Relaxed structures from a DFT study of Cl on N's site in free-standing monolayer h-BN

They can include metastable forms and reference structures, such as a clean host or a free molecule. Learned potentials proposed many of the starting structures, and made any amorphous part.

A slab (B81ClN80, charge +2), relaxed in r2SCAN+rVV10:
162
Lattice="22.4948 0 0 -11.2474 19.4811 0 0 0 16" pbc="T T F"
N 9.998 5.772 7.032
N 12.497 5.772 7.032
B 8.753 6.496 7.048
B 11.248 6.495 7.019
B 13.742 6.496 7.048
N 8.749 7.937 7.036
N 11.248 7.937 7.013
N 13.746 7.937 7.036
B 9.999 8.657 7.026
B 12.496 8.657 7.026
N 9.998 10.101 7.048
N 12.497 10.101 7.048
N 9.999 1.444 7.134
N 12.496 1.444 7.133
B 8.757 2.168 7.148
B 11.248 2.167 7.106
B 13.738 2.168 7.147
N 8.75 3.608 7.106
N 11.248 3.608 7.067
N 13.746 3.608 7.105
B 7.51 4.335 7.137
B 10.001 4.332 7.062
B 12.494 4.332 7.062
B 14.985 4.335 7.136
N 7.5 5.773 7.097
N 14.995 5.773 7.096
B 6.26 6.5 7.135
B 16.236 6.5 7.134
N 6.251 7.937 7.105
N 16.245 7.937 7.104
B 5.007 8.664 7.143
B 7.503 8.659 7.066
B 14.992 8.659 7.066
B 17.488 8.664 7.143
N -5 10.102 7.133
N 5.001 10.102 7.132
N 7.499 10.101 7.076
N 14.996 10.101 7.077
B 6.251 10.821 7.112
B 8.75 10.818 7.079
B 11.248 10.817 7.069
B 13.746 10.818 7.08
B 16.244 10.821 7.114
N -6.249 12.264 7.146
N 6.249 12.264 7.143
N 8.749 12.264 7.13
N 11.248 12.263 7.128
N 13.747 12.264 7.131
B 10.001 0.001 7.169
B 12.495 0.001 7.168
N 7.503 1.444 7.221
N 14.992 1.444 7.22
N 6.254 3.61 7.231
N 16.241 3.61 7.23
N 5.004 5.775 7.225
N 17.492 5.775 7.225
N -3.753 7.94 7.209
N 3.753 7.94 7.209
B -2.505 8.666 7.237
B 2.506 8.666 7.237
N -2.5 10.1 7.198
N 0 10.1 7.232
N 2.501 10.1 7.198
B -3.752 10.824 7.165
B -1.251 10.826 7.208
B 1.251 10.826 7.208
B 3.752 10.824 7.163
N -3.75 12.265 7.171
N -1.25 12.265 7.194
N 1.25 12.265 7.193
N 3.75 12.265 7.169
B -4.999 12.984 7.176
B -2.5 12.987 7.189
B 0 12.988 7.195
B 2.5 12.987 7.187
B 4.999 12.984 7.173
B 7.498 12.978 7.167
B 9.998 12.974 7.168
B 12.498 12.974 7.169
B 14.998 12.978 7.169
N -7.497 14.425 7.244
N -5 14.43 7.219
N -2.5 14.43 7.202
N 0 14.43 7.196
N 2.501 14.43 7.199
N 5.001 14.43 7.215
N 7.498 14.425 7.241
B -3.747 15.149 7.225
B 3.748 15.149 7.221
B -1.249 15.152 7.201
B 1.249 15.152 7.199
N -1.25 16.596 7.202
N 1.251 16.596 7.201
N 3.751 16.596 7.249
B -2.496 17.316 7.222
B 0 17.317 7.191
B 2.497 17.316 7.22
N -2.5 18.761 7.211
N 0 18.761 7.172
N 2.5 18.761 7.209
B 7.508 0.001 7.254
B 14.987 0.001 7.251
B 6.273 2.172 7.282
B 16.222 2.172 7.28
B 5.024 4.343 7.295
B 17.471 4.343 7.294
B 3.768 6.511 7.269
B 18.727 6.511 7.27
N -1.251 7.937 7.311
N 1.251 7.937 7.311
B 0 8.667 7.287
N 9.998 14.424 7.266
N 12.498 14.424 7.267
B -6.245 15.142 7.268
B 6.245 15.143 7.264
B 8.742 15.126 7.309
B 11.248 15.122 7.335
B 13.753 15.126 7.311
N -6.249 16.594 7.345
N -3.75 16.596 7.252
N 6.249 16.594 7.341
B -4.991 17.312 7.314
B 4.991 17.312 7.31
N -4.998 18.76 7.336
N 4.998 18.76 7.333
N 5.015 1.444 7.416
N 17.48 1.444 7.415
N -2.508 5.786 7.399
N 2.508 5.786 7.399
B -1.259 6.515 7.415
B 1.259 6.515 7.415
N -8.74 16.58 7.441
N 8.741 16.58 7.439
B 7.484 17.297 7.449
B -6.225 19.478 7.441
B 6.225 19.479 7.438
B 3.816 2.183 7.54
B 18.68 2.183 7.54
N 3.762 3.615 7.459
N 18.733 3.615 7.459
B 2.548 4.378 7.53
B 19.947 4.378 7.53
N 0 5.778 7.53
N 11.248 16.579 7.497
B -7.484 17.297 7.452
B 9.98 17.25 7.567
B 12.515 17.25 7.568
N -7.493 18.757 7.561
N 7.493 18.757 7.559
B 0 4.383 7.732
N 2.549 1.441 7.809
N 19.946 1.441 7.808
N -1.271 3.653 7.796
N 1.271 3.653 7.796
N -9.97 18.719 7.825
N 9.97 18.719 7.824
B -8.702 19.455 7.757
B 8.702 19.455 7.756
B 1.507 2.315 8.005
B 20.988 2.315 8.005
B 11.248 19.188 8.025
Cl 0 1.45 8.987

A slab (B81ClN80), relaxed in r2SCAN+rVV10:
162
Lattice="22.4948 0 0 -11.2474 19.4811 0 0 0 16" pbc="T T F"
B 9.99 0.001 6.702
N 9.999 1.445 6.689
N 12.497 1.442 6.685
N 14.996 1.437 6.706
N 17.497 1.428 6.736
N 7.501 1.45 6.742
B 8.752 2.17 6.706
B 11.25 2.166 6.682
B 13.749 2.162 6.696
B 16.25 2.154 6.726
N 8.759 3.613 6.696
N 11.257 3.61 6.679
N 13.758 3.605 6.701
N 16.264 3.596 6.737
B 7.513 4.338 6.729
B 10.009 4.334 6.684
B 12.509 4.33 6.692
B 15.012 4.322 6.725
N 7.513 5.781 6.714
N 10.011 5.778 6.686
N 12.511 5.774 6.702
N 15.013 5.766 6.739
B 6.263 6.502 6.736
B 8.762 6.502 6.695
B 11.261 6.499 6.698
B 13.763 6.493 6.728
N 6.259 7.943 6.71
N 8.76 7.945 6.696
N 11.26 7.944 6.711
N 13.76 7.938 6.745
B 5.006 8.659 6.722
B 7.509 8.666 6.701
B 10.01 8.667 6.708
B 12.509 8.665 6.737
N 2.497 10.09 6.739
N 5.001 10.101 6.711
N 7.505 10.109 6.704
N 10.007 10.112 6.722
B 1.245 10.81 6.747
B 3.747 10.816 6.72
B 6.251 10.824 6.708
B 8.755 10.832 6.719
B 11.255 10.836 6.747
N 1.241 12.255 6.734
N 3.743 12.258 6.715
N 6.247 12.267 6.713
N 8.752 12.277 6.732
B -0.009 12.978 6.742
B 2.49 12.978 6.721
B 4.992 12.981 6.714
B 7.497 12.991 6.726
N -0.013 14.423 6.731
N 2.487 14.422 6.715
N 4.988 14.423 6.716
N 7.493 14.433 6.734
B -1.262 15.149 6.739
B 1.237 15.145 6.718
B 3.737 15.143 6.713
B 6.237 15.144 6.724
N -1.264 16.593 6.726
N 1.236 16.589 6.708
N 3.734 16.586 6.709
N 6.231 16.584 6.724
B -2.513 17.319 6.74
B -0.013 17.313 6.709
B 2.485 17.31 6.704
B 4.982 17.307 6.714
B 7.477 17.303 6.737
N 4.981 18.75 6.713
N 7.466 18.741 6.733
N -2.51 18.763 6.726
N -0.01 18.758 6.696
N 2.487 18.754 6.697
B 1.241 19.479 6.691
B 3.736 19.475 6.705
B 6.226 19.469 6.726
B 7.489 0.007 6.756
B 22.368 0.161 6.819
N 19.999 1.405 6.763
B 21.322 1.974 6.814
B 18.756 2.139 6.762
B 6.257 2.176 6.799
N 6.265 3.618 6.791
N 18.778 3.573 6.78
B -2.435 4.239 6.828
B 17.523 4.306 6.766
N -2.461 5.702 6.832
N 17.519 5.748 6.781
N 5.016 5.781 6.796
B -3.715 6.448 6.805
B -1.227 6.448 6.843
B 3.764 6.496 6.805
B 16.267 6.48 6.767
N -3.731 7.902 6.802
N -1.239 7.9 6.808
N 1.254 7.916 6.806
N 3.757 7.935 6.753
N 16.261 7.926 6.779
B -4.982 8.64 6.793
B -2.487 8.631 6.799
B 0.004 8.635 6.795
B 2.501 8.646 6.765
B 15.01 8.657 6.77
N -4.994 10.09 6.796
N -2.498 10.081 6.788
N -0.002 10.083 6.769
N 12.505 10.111 6.755
N 15.002 10.104 6.784
B -6.244 10.825 6.795
B -3.747 10.813 6.791
B -1.252 10.808 6.772
B 13.753 10.835 6.779
N -6.256 12.275 6.801
N -3.756 12.262 6.786
N -1.258 12.255 6.76
N 11.25 12.283 6.764
N 13.745 12.284 6.794
B -7.506 13.011 6.805
B -5.006 12.994 6.794
B -2.507 12.983 6.769
B 10 13.004 6.755
B 12.496 13.012 6.788
N -5.015 14.442 6.793
N -2.513 14.429 6.759
N -7.519 14.464 6.816
N 9.996 14.451 6.767
N 12.488 14.463 6.804
B -8.77 15.204 6.823
B -6.266 15.176 6.808
B -3.763 15.158 6.773
B 8.741 15.16 6.752
B 11.241 15.187 6.791
N -6.275 16.623 6.815
N -3.766 16.603 6.767
N 8.736 16.602 6.755
N 11.233 16.64 6.801
N -8.79 16.663 6.847
B -5.017 17.331 6.796
B 9.981 17.337 6.779
B -10.044 17.417 6.843
N -5.015 18.774 6.804
N 9.967 18.781 6.772
B 8.702 19.454 6.75
B 4.984 0.02 6.872
N 5.007 1.46 6.878
N -1.166 3.464 6.882
B 5.022 4.342 6.864
N 0.02 5.722 6.907
N 2.518 5.771 6.88
B 1.259 6.471 6.872
B -7.526 17.359 6.852
N -7.532 18.802 6.912
N -10.08 18.904 6.89
B 2.469 0.062 7.044
B 3.778 2.187 7.048
N 3.782 3.627 7.019
B 0.038 4.272 7.039
B 2.533 4.343 7.048
N 2.541 1.478 7.286
N 1.3 3.626 7.285
B 1.454 2.283 7.77
Cl 0.642 1.815 9.321

A slab (B81ClN80, charge +1, net moment 1 μB), relaxed in r2SCAN+rVV10:
162
Lattice="22.4948 0 0 -11.2474 19.4811 0 0 0 16" pbc="T T F"
B 12.491 0 6.937
B 14.985 -0.002 6.932
N 12.495 1.443 6.93
N 14.993 1.442 6.931
B 11.247 2.167 6.939
B 13.741 2.166 6.928
B 16.233 2.166 6.945
N 11.25 3.609 6.933
N 13.749 3.608 6.93
B 10.003 4.333 6.944
B 12.498 4.332 6.931
B 14.995 4.331 6.944
N 10.003 5.775 6.939
N 12.501 5.774 6.936
B 8.755 6.498 6.95
B 11.252 6.497 6.937
B 13.749 6.496 6.948
N 8.753 7.939 6.941
N 11.252 7.939 6.941
B 7.504 8.66 6.946
B 10.003 8.66 6.939
N 7.501 10.103 6.936
N 10.001 10.104 6.941
B 6.251 10.821 6.94
B 8.751 10.822 6.937
N 6.248 12.264 6.932
N 8.75 12.267 6.938
B 4.996 12.982 6.937
B 7.497 12.981 6.933
N 2.495 14.427 6.95
N 4.995 14.426 6.932
N 7.496 14.427 6.935
B 3.743 15.146 6.938
B 6.242 15.142 6.933
N 3.743 16.592 6.934
N 6.241 16.589 6.937
B 2.492 17.314 6.938
B 4.988 17.31 6.935
N 2.494 18.758 6.932
N 4.99 18.756 6.937
B 7.5 0.004 7.038
B 9.996 0.002 6.971
N 7.501 1.447 7.026
N 9.998 1.445 6.96
N 17.488 1.438 6.959
N 19.982 1.421 7.027
B 8.753 2.169 6.983
B 18.715 2.166 6.994
N 8.753 3.611 6.969
N 16.25 3.606 6.952
N 18.755 3.599 7.001
B 7.509 4.335 6.997
B 17.493 4.33 6.979
N 7.505 5.776 6.977
N 15.001 5.772 6.954
N 17.502 5.766 6.991
B -3.746 6.488 7.021
B 6.259 6.499 6.996
B 16.247 6.494 6.975
N -3.744 7.926 7.019
N 3.754 7.936 7.02
N 6.254 7.939 6.967
N 13.751 7.938 6.958
N 16.25 7.934 6.984
B -4.997 8.655 7
B -2.497 8.652 7.031
B 2.504 8.657 7.03
B 5.005 8.66 6.979
B 12.5 8.66 6.952
B 14.999 8.659 6.973
N -4.998 10.098 6.998
N -2.499 10.094 7.02
N 0 10.094 7.025
N 2.5 10.097 6.997
N 5.001 10.1 6.957
N 12.5 10.104 6.96
N 14.998 10.102 6.979
B -6.248 10.823 6.99
B -3.749 10.82 7.008
B -1.25 10.819 7.017
B 1.249 10.819 7.002
B 3.75 10.82 6.967
B 11.25 10.823 6.953
B 13.749 10.824 6.974
N -6.251 12.269 6.995
N -3.752 12.264 7.006
N -1.252 12.261 7.005
N 1.247 12.261 6.983
N 3.747 12.262 6.951
N 11.249 12.27 6.961
N 13.747 12.27 6.984
B -7.5 12.991 6.997
B -5.001 12.989 7.005
B -2.502 12.986 7.006
B -0.003 12.984 6.99
B 2.496 12.983 6.961
B 9.999 12.985 6.952
B 12.498 12.988 6.98
N -7.504 14.44 7.016
N -5.005 14.435 7.017
N -2.504 14.43 7.006
N -0.004 14.428 6.98
N 9.998 14.434 6.962
N 12.495 14.439 6.997
B 1.245 15.149 6.96
B 8.742 15.14 6.952
B 11.246 15.149 6.989
B -8.751 15.158 7.024
B -6.252 15.157 7.03
B -3.753 15.153 7.018
B -1.254 15.151 6.992
N -3.755 16.599 7.03
N -1.255 16.595 6.987
N 1.245 16.593 6.951
N 8.74 16.59 6.966
N 11.244 16.607 7.011
B -2.502 17.318 7.008
B -0.005 17.316 6.964
B 7.483 17.301 6.956
B 9.984 17.289 7.002
N -2.503 18.762 7.004
N -0.004 18.76 6.954
N 7.483 18.751 6.968
N 9.972 18.758 7.033
B 6.228 19.475 6.953
B 8.71 19.459 7.005
B 5.006 0.008 7.146
N 5.006 1.451 7.148
B 6.261 2.173 7.073
B 21.142 2.183 7.079
N -1.214 3.575 7.118
N 6.257 3.613 7.057
B -2.497 4.322 7.051
B 5.019 4.34 7.11
N -2.487 5.754 7.057
N 2.51 5.774 7.142
N 5.008 5.777 7.054
B -1.242 6.486 7.09
B 1.261 6.495 7.138
B 3.763 6.5 7.068
N -1.245 7.923 7.057
N 1.253 7.93 7.075
B 0.003 8.654 7.054
N -8.758 16.615 7.063
N -6.258 16.606 7.06
B -10.002 17.321 7.059
B -7.5 17.327 7.096
B -5 17.321 7.06
N -10.008 18.807 7.126
N -5.003 18.766 7.083
B 11.212 19.383 7.085
N 3.767 3.618 7.235
N 0.01 5.755 7.17
N -7.508 18.777 7.178
B 2.513 0.023 7.283
B 3.783 2.182 7.272
B 0.027 4.33 7.276
B 2.531 4.349 7.268
N 2.527 1.458 7.484
N 1.276 3.624 7.479
B 1.416 2.262 7.842
Cl 0.211 1.568 9.072

A slab (B81ClN80, charge +1, net moment 1 μB), relaxed in r2SCAN+rVV10:
162
Lattice="22.4948 0 0 -11.2474 19.4811 0 0 0 16" pbc="T T F"
N 11.248 16.599 7.036
B 11.248 19.397 6.973
N 9.998 10.101 7.146
N 12.497 10.102 7.149
B 8.749 10.822 7.141
B 11.248 10.821 7.128
B 13.746 10.822 7.147
N 8.749 12.266 7.112
N 11.248 12.266 7.095
N 13.747 12.266 7.119
B -7.498 12.985 7.133
B 7.499 12.984 7.123
B 9.998 12.983 7.088
B 12.497 12.983 7.091
N -7.499 14.431 7.122
N 7.499 14.431 7.111
N 9.998 14.431 7.065
N 12.497 14.431 7.069
B 6.248 15.15 7.14
B 8.747 15.145 7.087
B 11.248 15.145 7.052
B 13.749 15.145 7.095
N -8.748 16.596 7.108
N 8.748 16.596 7.099
B 9.993 17.301 7.067
B 12.503 17.301 7.071
N -9.99 18.77 7.086
N 9.992 18.77 7.081
B 7.501 0.001 7.248
B 9.999 0.001 7.241
B 12.497 0.001 7.237
B 14.994 0.001 7.236
N 9.998 1.444 7.247
N 12.498 1.444 7.242
N 14.998 1.444 7.248
B 11.248 2.167 7.245
B 13.744 2.167 7.245
N 11.248 3.609 7.243
N 13.747 3.609 7.246
B 9.999 4.332 7.241
B 12.496 4.332 7.239
N 7.499 5.773 7.247
N 9.998 5.773 7.229
N 12.497 5.773 7.227
N 14.996 5.773 7.244
B 8.751 6.496 7.225
B 11.248 6.495 7.216
B 13.744 6.496 7.224
N 6.25 7.937 7.229
N 8.749 7.937 7.201
N 11.248 7.937 7.191
N 13.747 7.937 7.202
N 16.246 7.937 7.231
B -5.002 8.661 7.241
B 5.003 8.661 7.237
B 7.501 8.659 7.199
B 9.999 8.659 7.179
B 12.497 8.659 7.18
B 14.994 8.66 7.202
N -5 10.101 7.22
N 5 10.101 7.213
N 7.499 10.101 7.171
N 14.996 10.102 7.177
B -6.25 10.823 7.186
B -3.751 10.824 7.232
B 3.751 10.824 7.224
B 6.25 10.823 7.178
N -6.249 12.266 7.166
N -3.75 12.266 7.216
N -1.25 12.265 7.247
N 1.25 12.265 7.243
N 3.75 12.266 7.206
N 6.25 12.266 7.155
B -4.999 12.987 7.185
B -2.5 12.988 7.228
B 0 12.988 7.241
B 2.5 12.988 7.22
B 5 12.987 7.174
N -5 14.431 7.178
N -2.5 14.431 7.22
N 0 14.431 7.233
N 2.501 14.431 7.211
N 5.001 14.431 7.165
B -6.248 15.15 7.153
B -3.749 15.151 7.203
B -1.249 15.152 7.228
B 1.25 15.152 7.223
B 3.749 15.152 7.19
N -6.251 16.597 7.168
N -3.751 16.596 7.212
N -1.25 16.596 7.23
N 1.251 16.596 7.225
N 3.751 16.596 7.199
N 6.251 16.597 7.154
B -7.495 17.312 7.164
B -4.997 17.315 7.208
B -2.498 17.317 7.228
B 0 17.317 7.231
B 2.499 17.317 7.218
B 4.998 17.315 7.194
B 7.496 17.312 7.152
N -7.502 18.762 7.244
N -5.001 18.761 7.244
N -2.5 18.761 7.239
N 0 18.761 7.237
N 2.501 18.761 7.229
N 5.002 18.761 7.23
N 7.503 18.762 7.232
B 17.491 -0.002 7.26
N 4.997 1.443 7.306
N 7.497 1.444 7.259
N 17.498 1.443 7.294
B 6.256 2.168 7.281
B 8.751 2.167 7.253
B 16.239 2.168 7.27
N 6.249 3.608 7.286
N 8.748 3.609 7.252
N 16.246 3.608 7.277
B 5.009 4.334 7.316
B 7.504 4.332 7.261
B 14.992 4.332 7.255
B 17.486 4.334 7.31
N 5 5.772 7.289
N 17.495 5.772 7.286
B 3.757 6.5 7.302
B 6.254 6.497 7.253
B 16.241 6.497 7.252
B 18.738 6.5 7.301
N -3.75 7.937 7.275
N -1.25 7.935 7.323
N 1.25 7.935 7.322
N 3.75 7.936 7.273
B -2.502 8.661 7.286
B 0 8.662 7.311
B 2.503 8.661 7.283
N -2.5 10.1 7.262
N 0 10.1 7.281
N 2.5 10.1 7.257
B -1.25 10.824 7.264
B 1.251 10.824 7.261
B -8.74 19.471 7.289
B -6.243 19.479 7.273
B 8.741 19.471 7.28
B 3.77 2.169 7.396
B 18.725 2.169 7.386
N 3.75 3.607 7.386
N 18.745 3.607 7.379
B 2.519 4.346 7.421
B 19.976 4.346 7.416
N -2.5 5.773 7.354
N 0 5.77 7.437
N 2.501 5.773 7.356
B -1.253 6.502 7.372
B 1.254 6.502 7.373
N 2.501 1.428 7.529
N 19.994 1.428 7.521
N -1.254 3.617 7.58
N 1.254 3.617 7.583
B 0 4.352 7.558
B 1.382 2.233 7.779
B 21.112 2.233 7.775
Cl -0.002 1.569 9.027

A slab (B81ClN80, charge +2), relaxed in HSE06:
162
Lattice="22.4557 0 0 -11.2278 19.4472 0 0 0 16" pbc="T T F"
B 11.228 2.164 7.139
N 8.735 3.603 7.145
N 11.228 3.603 7.108
N 13.721 3.603 7.144
B 9.984 4.326 7.105
B 12.472 4.326 7.104
N 7.488 5.764 7.141
N 9.981 5.763 7.079
N 12.475 5.763 7.077
N 14.968 5.764 7.138
B 8.738 6.486 7.093
B 11.228 6.484 7.064
B 13.718 6.486 7.091
N 6.24 7.924 7.146
N 8.734 7.923 7.078
N 11.228 7.923 7.053
N 13.722 7.923 7.075
N 16.216 7.924 7.141
B 7.49 8.645 7.104
B 9.982 8.642 7.062
B 12.474 8.642 7.061
B 14.966 8.645 7.101
N 7.486 10.083 7.106
N 9.981 10.083 7.073
N 12.475 10.083 7.072
N 14.97 10.083 7.102
B 6.24 10.802 7.138
B 8.734 10.799 7.1
B 11.228 10.798 7.085
B 13.722 10.799 7.097
B 16.215 10.803 7.133
N 8.733 12.242 7.137
N 11.228 12.242 7.13
N 13.723 12.242 7.134
B 9.983 0.002 7.185
B 12.473 0.002 7.186
N 7.491 1.442 7.24
N 9.982 1.442 7.161
N 12.474 1.442 7.161
N 14.965 1.442 7.24
B 8.742 2.165 7.177
B 13.714 2.165 7.177
B 7.498 4.328 7.176
B 14.958 4.328 7.174
B 6.25 6.49 7.176
B 16.206 6.49 7.173
N -3.747 7.927 7.238
N 3.747 7.927 7.243
B 4.998 8.649 7.179
B 17.457 8.649 7.174
N -4.992 10.084 7.157
N -2.496 10.083 7.218
N 2.496 10.083 7.222
N 4.992 10.084 7.162
B -3.745 10.806 7.183
B -1.249 10.807 7.224
B 1.249 10.807 7.226
B 3.746 10.806 7.187
N -6.238 12.243 7.154
N -3.743 12.244 7.181
N -1.248 12.244 7.203
N 1.248 12.244 7.205
N 3.743 12.244 7.186
N 6.238 12.243 7.159
B -4.99 12.962 7.18
B -2.495 12.965 7.194
B 0 12.966 7.202
B 2.495 12.965 7.198
B 4.99 12.962 7.185
B 7.484 12.955 7.172
B 9.98 12.951 7.166
B 12.476 12.951 7.164
B 14.972 12.955 7.168
N -7.484 14.4 7.231
N -4.991 14.405 7.214
N -2.496 14.406 7.201
N 0 14.405 7.199
N 2.496 14.406 7.205
N 4.991 14.405 7.219
N 7.484 14.4 7.235
N 9.98 14.399 7.25
N 12.476 14.399 7.248
B -3.74 15.123 7.22
B -1.247 15.125 7.201
B 1.247 15.125 7.203
B 3.741 15.123 7.224
N -3.744 16.567 7.245
N -1.248 16.567 7.202
N 1.248 16.567 7.204
N 3.744 16.567 7.25
B -2.492 17.286 7.222
B 0 17.287 7.196
B 2.492 17.286 7.224
N -2.495 18.728 7.218
N 0 18.728 7.184
N 2.495 18.728 7.22
B 7.496 0.002 7.26
B 14.96 0.002 7.262
B 6.263 2.169 7.299
B 16.192 2.169 7.299
N 6.244 3.605 7.26
N 16.212 3.605 7.258
B 5.016 4.337 7.322
B 17.44 4.337 7.32
N 4.996 5.766 7.261
N 17.46 5.766 7.258
B 3.762 6.501 7.301
B 18.694 6.501 7.298
N -1.249 7.924 7.333
N 1.249 7.924 7.335
B -2.501 8.651 7.261
B 0 8.653 7.308
B 2.502 8.651 7.264
N 0 10.083 7.25
B -6.234 15.116 7.255
B 6.234 15.116 7.259
B 8.727 15.1 7.292
B 11.228 15.096 7.312
B 13.729 15.1 7.29
N -6.238 16.565 7.327
N 6.238 16.565 7.331
B -4.982 17.282 7.303
B 4.982 17.282 7.307
N -4.989 18.728 7.33
N 4.989 18.728 7.333
N 5.008 1.442 7.419
N 17.448 1.442 7.42
N -2.505 5.777 7.42
N 2.505 5.777 7.422
B -1.257 6.504 7.434
B 1.257 6.504 7.436
N -8.725 16.551 7.412
N 8.725 16.551 7.414
B -7.471 17.267 7.428
B 7.471 17.267 7.431
B -6.214 19.445 7.432
B 6.214 19.445 7.434
B 3.809 2.179 7.543
B 18.647 2.179 7.543
N 3.756 3.609 7.474
N 18.699 3.609 7.473
B 2.544 4.37 7.544
B 19.912 4.37 7.543
N 0 5.769 7.544
N 11.228 16.55 7.466
B 9.963 17.22 7.538
B 12.493 17.22 7.537
N -7.48 18.724 7.539
N 7.48 18.724 7.542
B 0 4.375 7.737
B -8.687 19.42 7.734
B 8.687 19.42 7.735
N 2.545 1.437 7.796
N 19.911 1.437 7.797
N -1.27 3.646 7.798
N 1.27 3.646 7.798
N -9.952 18.685 7.795
N 9.953 18.685 7.795
B 1.503 2.308 7.996
B 20.953 2.308 7.997
B 11.228 19.151 7.994
Cl 0 1.44 8.947

A slab (B81ClN80, charge +1, net moment 1 μB), relaxed in HSE06:
162
Lattice="22.4557 0 0 -11.2278 19.4472 0 0 0 16" pbc="T T F"
B 12.469 0 6.925
B 14.959 -0.002 6.92
N 9.981 1.442 6.948
N 12.474 1.441 6.921
N 14.967 1.44 6.921
B 11.228 2.163 6.929
B 13.717 2.163 6.919
B 16.205 2.162 6.94
N 11.231 3.603 6.923
N 13.725 3.602 6.922
N 16.222 3.599 6.949
B 9.986 4.326 6.934
B 12.477 4.325 6.921
B 14.969 4.324 6.937
N 9.986 5.765 6.928
N 12.48 5.764 6.925
N 14.975 5.761 6.947
B 8.741 6.487 6.938
B 11.233 6.486 6.925
B 13.726 6.485 6.939
N 8.738 7.926 6.928
N 11.233 7.926 6.928
N 13.727 7.924 6.948
B 7.492 8.646 6.934
B 9.986 8.646 6.927
B 12.479 8.645 6.941
N 4.992 10.083 6.945
N 7.489 10.085 6.925
N 9.984 10.087 6.93
N 12.479 10.087 6.95
B 6.24 10.802 6.928
B 8.736 10.804 6.926
B 11.231 10.805 6.943
N 3.741 12.241 6.936
N 6.237 12.243 6.921
N 8.735 12.246 6.93
B 2.492 12.96 6.945
B 4.987 12.959 6.924
B 7.484 12.959 6.925
B 9.981 12.963 6.946
N 2.491 14.402 6.934
N 4.986 14.401 6.92
N 7.482 14.402 6.929
B 1.242 15.122 6.943
B 3.736 15.12 6.923
B 6.231 15.116 6.924
B 8.727 15.113 6.949
N 1.242 16.564 6.936
N 3.737 16.563 6.919
N 6.23 16.56 6.928
B -0.005 17.286 6.948
B 2.487 17.283 6.924
B 4.979 17.28 6.922
N -0.004 18.727 6.94
N 2.489 18.725 6.92
N 4.981 18.723 6.925
B 6.216 19.441 6.948
B 7.487 0.005 7.024
B 9.978 0.002 6.958
N 7.488 1.445 7.014
N 17.458 1.436 6.958
N 19.946 1.418 7.042
B 8.738 2.165 6.971
B 18.683 2.162 7.001
N 6.247 3.607 7.046
N 8.738 3.605 6.958
N 18.723 3.592 7.007
B 7.496 4.328 6.987
B 17.463 4.322 6.979
N 5 5.767 7.044
N 7.492 5.766 6.967
N 17.472 5.756 6.988
B -3.738 6.475 7.019
B 6.249 6.488 6.986
B 16.22 6.482 6.97
N -3.737 7.912 7.013
N 3.748 7.923 7.008
N 6.243 7.925 6.957
N 16.222 7.92 6.977
B -4.987 8.64 6.994
B -2.492 8.637 7.025
B 0.003 8.639 7.046
B 2.5 8.642 7.018
B 4.997 8.645 6.968
B 14.973 8.644 6.965
N -4.989 10.08 6.994
N -2.494 10.076 7.011
N 0 10.076 7.012
N 2.495 10.079 6.982
N 14.973 10.085 6.973
B -6.237 10.804 6.986
B -3.742 10.801 7.001
B -1.248 10.8 7.005
B 1.247 10.8 6.987
B 3.743 10.801 6.953
B 13.725 10.806 6.966
N -6.24 12.248 6.994
N -3.745 12.243 6.999
N -1.25 12.24 6.99
N 1.245 12.24 6.966
N 11.23 12.249 6.953
N 13.723 12.25 6.978
B -7.487 12.969 6.994
B -4.992 12.966 7.001
B -2.498 12.963 6.994
B -0.003 12.961 6.973
B 12.476 12.966 6.973
N -7.492 14.416 7.013
N -4.997 14.41 7.011
N -2.5 14.405 6.992
N -0.005 14.402 6.962
N 9.981 14.409 6.959
N 12.473 14.414 6.992
B -8.737 15.133 7.019
B -6.242 15.132 7.025
B -3.746 15.127 7.006
B -1.252 15.124 6.975
B 11.227 15.123 6.986
N -3.749 16.57 7.016
N -1.253 16.566 6.97
N 8.724 16.561 6.966
N 11.224 16.579 7.012
B -4.992 17.291 7.049
B -2.498 17.288 6.992
B 7.469 17.271 6.952
B 9.966 17.26 7.006
N -2.499 18.729 6.989
N 7.469 18.718 6.967
N 9.954 18.725 7.043
B 8.693 19.424 7.014
B 4.997 0.009 7.138
N 4.998 1.449 7.141
B 6.251 2.169 7.063
B 21.106 2.175 7.101
N -1.211 3.566 7.132
B -2.491 4.313 7.059
B 5.011 4.333 7.102
N -2.482 5.742 7.059
N 2.506 5.764 7.137
B -1.239 6.474 7.089
B 1.259 6.484 7.134
B 3.757 6.489 7.059
N -1.242 7.909 7.052
N 1.251 7.915 7.066
N -8.743 16.587 7.059
N -6.247 16.578 7.053
B -9.986 17.294 7.06
B -7.488 17.298 7.09
N -4.994 18.734 7.072
N -9.993 18.776 7.132
B 11.19 19.351 7.1
N 3.761 3.612 7.231
N 0.011 5.744 7.171
N -7.495 18.745 7.173
B 2.509 0.024 7.285
B 3.777 2.179 7.27
B 0.028 4.321 7.284
B 2.528 4.342 7.267
N 2.525 1.457 7.488
N 1.277 3.619 7.486
B 1.418 2.259 7.852
Cl 0.221 1.57 9.081
